Crystal record: RbKMoCl4Br2 (C2)

RbKMoCl4Br2 was modelled from K2MoCl4Br2 (C2/m; itself a constructed crystal) by replacing 50% of the K by Rb in an ordered pattern.

How was it computed?
Structure relaxed by HSE06 in a DFT program. Relaxed separately: r2SCAN, the machine-learned potential PET-OMat-S and the hybrid HISS.

Computing times, on virtual CPUs of a shared AMD EPYC server
Method | k-points | One run
HSE06 | 6×6×7 | 3.9 min on 16 CPUs
r2SCAN | 6×6×7 | 5 min on 2 CPUs
r2SCAN (second run) | 6×6×7 | 3.2 min on 2 CPUs
HISS | 3×3×3 | 3.5 min on 2 CPUs
PET-OMat-S | n/a | under 1 s on 1 CPU
PBEsol+DMFT (w2dynamics) | 6×6×6 | not given
One run is the wall time to compute the 9-atom cell from scratch, at fixed geometry with those k-points, plus any analysis of its bands, orbitals and charges, which differs between methods. Semilocal runs correct the energies, forces and stresses of HISS for a coarse k-mesh, and a single run's time leaves them out. DMFT's k-points and times are for primitive cells, which can have fewer atoms, and one run covers its bands and all the iterations of its loop.

The formation energy's elemental references include the Br2 molecule. HISS is a doubly range-separated hybrid on PBE, with exact exchange only at middle range. Bulk RbKMoCl4Br2 was computed with parallel spins. At its relaxed geometry under PBEsol, the lower of two antiparallel starts ends about 35 meV per magnetic atom higher, and no other order was tried.

Where are the atoms?
{"space_group": "C2 (No. 5)", "abc_angstrom": [10.08, 10.149, 7.405], "angles": [90, 132.64, 90], "sites": [["Cl", "2b", 0, 0.2321, 0.5], ["Cl", "2b", 0, 0.767, 0.5], ["Cl", "4c", 0.282, 0.4972, 0.5312], ["Rb", "2a", 0, 0.2424, 0], ["K", "2a", 0, 0.7609, 0], ["Br", "4c", 0.248, 0.5017, 0.0276], ["Mo", "2b", 0, 0.9998, 0.5]]}

What does the calculation predict?
Property | Method and value
Band gap (eV) | HSE06 gives 1.37, r2SCAN gives 0.14, HISS gives 2.22
Formation energy (eV/atom) | HSE06 gives −1.484, r2SCAN gives −1.619, PET-OMat-S gives −1.485
Spin moment per atom (μB) | HSE06 gives 0.22, r2SCAN gives 0.22, HISS gives 0.22
Volume per atom (Å³) | HSE06 gives 30.96, r2SCAN gives 29.54, PET-OMat-S gives 31.23, HISS gives 30.28

Dynamical mean-field theory (PBEsol+DMFT in w2dynamics; U = 3.7 eV and J = 0.53 eV on Mo d; a static U of 3 eV on Br p and 4 eV on Cl p) describes the paramagnet at 600 K. Such results depend on U and J, and some true Mott insulators stay metals. The paramagnet is a bad metal, in which d electrons of Mo scatter too strongly to form quasiparticles, so it has no mass enhancement. It has unscreened d moments of up to 1.9 μB.

What is known of its stability?
At 0 K, PET-OMat-S finds a vibration that is very soft or unstable.